Relaxed structures from a DFT study of gaseous Ni(NH2); name: amidonickel

They can include metastable forms and fragments. An ion may have rearranged or come apart. Learned potentials proposed many of the starting structures.

The neutral form of Ni(NH2) (2 H, 1 N and 1 Ni atoms, doublet), relaxed in ωB97X-D3(BJ):
4
pbc="F F F"
Ni -0.75 0.547 -1.314
N 0.073 -0.053 0.126
H 0.737 0.477 0.668
H -0.06 -0.971 0.521

The cation of Ni(NH2) (2 H, 1 N and 1 Ni atoms, charge +1, triplet), relaxed in ωB97X-D3(BJ):
4
pbc="F F F"
Ni -0.767 0.557 -1.328
N 0.072 -0.052 0.125
H 0.752 0.472 0.672
H -0.058 -0.977 0.532

The anion of Ni(NH2) (2 H, 1 N and 1 Ni atoms, charge -1, triplet), relaxed in ωB97X-D3(BJ):
4
pbc="F F F"
Ni -0.785 0.542 -1.367
N 0.202 -0.117 0.069
H 0.691 0.503 0.704
H -0.107 -0.928 0.594
